Relaxed structures: Fm-3m Au(100) on P4/mmm MnPt(001)

2 cells of Au(100) on 1 of MnPt(001), with [010] along [110]; the film is strained by −2.8% and −2.8% in the plane and +4.3% along its normal. The learned potential PET-MAD placed the film on the substrate, for up to three pairs of terminations. DFT then relaxed up to 6 Å on each side of the interface, with the rest of the substrate held and the rest of the film rigid, and the same atoms of each slab alone.

The strained slab of Fm-3m Au(100) alone (Au12), relaxed in r2SCAN+rVV10:
12
Lattice="3.9959 0 0 0 3.9959 0 0 0 24" pbc="T T F"
Au 0.017 1.994 6.644
Au 2.015 3.992 6.645
Au 2.013 1.995 8.766
Au 0.015 3.993 8.764
Au 0.013 1.995 10.926
Au 2.011 3.993 10.926
Au 2.007 1.995 13.069
Au 0.01 3.993 13.069
Au 0.006 1.989 15.228
Au 2.004 3.987 15.228
Au 2.004 1.99 17.381
Au 0.007 3.988 17.381
